Relaxed surfaces of Sn2HfSe4 (Pbam)

Miller indices refer to the conventional cell with roughly a = 7.5 Å, b = 12.7 Å, c = 3.9 Å. A slab's termination, or an adsorbate's site, needn't be the most stable one. Unless it was free, the lattice is the bulk crystal's, which may come from another functional.

A (110) slab (4 Hf, 16 Se and 8 Sn atoms), relaxed in r2SCAN+rVV10:
28
Lattice="3.8652 0 0 0 15.1093 0 0 0 28.4391" pbc="T T F"
Sn 0 11.583 7.432
Se 1.933 13.215 8.385
Se 0 3.72 9.084
Se 0 10.148 9.713
Sn 0 1.088 9.842
Se 1.933 6.79 10.079
Hf 1.933 11.769 10.673
Hf 1.933 4.27 10.863
Se 1.933 1.652 11.648
Se 0 13.359 11.633
Sn 0 7.33 11.907
Se 0 4.705 12.701
Se 1.933 10.288 12.902
Sn 0 11.854 13.987
Sn 0 0.984 14.452
Se 1.933 2.55 15.537
Se 0 8.133 15.738
Sn 0 5.508 16.532
Se 1.933 11.186 16.791
Se 0 14.588 16.806
Hf 1.933 8.568 17.576
Hf 1.933 1.069 17.767
Se 1.933 6.048 18.36
Sn 0 11.75 18.597
Se 0 2.69 18.726
Se 0 9.118 19.355
Se 1.933 14.733 20.054
Sn 0 1.255 21.007

A (100) slab (4 Hf, 16 Se and 8 Sn atoms), relaxed in r2SCAN+rVV10:
28
Lattice="3.8652 0 0 0 12.7919 0 0 0 32.4746" pbc="T T F"
Sn 0 8.332 7.568
Se 0 5.765 8.344
Se 1.933 8.927 9.362
Hf 1.933 6.314 10.152
Se 1.933 3.751 10.82
Sn 0 11.129 11.511
Se 0 6.902 11.919
Se 0 0.835 12.641
Sn 0 4.215 12.662
Se 1.933 10.377 13.254
Hf 1.933 0.07 14.354
Se 1.933 2.556 15.296
Sn 0 8.271 15.395
Se 0 12.1 16.063
Se 0 5.704 16.412
Sn 0 1.875 17.079
Se 1.933 8.952 17.178
Hf 1.933 6.466 18.121
Se 1.933 3.981 19.22
Se 0 7.231 19.834
Sn 0 10.61 19.813
Se 0 0.506 20.555
Sn 0 4.733 20.963
Se 1.933 10.146 21.654
Hf 1.933 12.71 22.323
Se 1.933 2.531 23.112
Se 0 12.161 24.131
Sn 0 1.936 24.907

A (210) slab (6 Hf, 24 Se and 12 Sn atoms), relaxed in r2SCAN+rVV10 with the first 22 atoms held:
42
Lattice="3.8652 0 0 0 26.8176 0 0 0 29.7529" pbc="T T F"
Se 0 23.09 12.127
Se 1.933 19.776 12.269
Se 1.933 26.548 12.484
Hf 1.933 2.411 12.577
Se 1.933 5.092 12.67
Se 1.933 11.864 12.885
Se 0 8.549 13.027
Sn 0 20.897 13.818
Se 0 2.292 14.45
Sn 0 14.378 14.407
Hf 1.933 9.718 14.495
Se 0 17.144 14.54
Sn 0 5.059 14.582
Sn 0 25.357 15.171
Se 0 10.887 15.963
Se 1.933 7.572 16.105
Se 1.933 14.344 16.319
Hf 1.933 17.025 16.412
Se 1.933 19.706 16.505
Se 1.933 26.478 16.72
Se 0 23.164 16.862
Sn 0 8.694 17.654
Sn 0 22.768 7.542
Se 1.933 24.006 8.967
Se 0 20.691 9.235
Sn 0 26.62 10.591
Se 0 2.526 10.711
Hf 1.933 21.887 10.693
Sn 0 10.68 11.401
Sn 0 2.297 18.34
Se 0 16.903 18.289
Hf 1.933 24.349 18.304
Sn 0 19.613 18.396
Se 0 5.067 18.511
Se 0 25.605 19.722
Se 1.933 22.299 20.078
Se 1.933 2.216 20.243
Hf 1.933 4.861 20.369
Se 1.933 7.589 20.56
Sn 0 23.577 21.476
Se 0 4.717 22.249
Sn 0 7.395 22.438
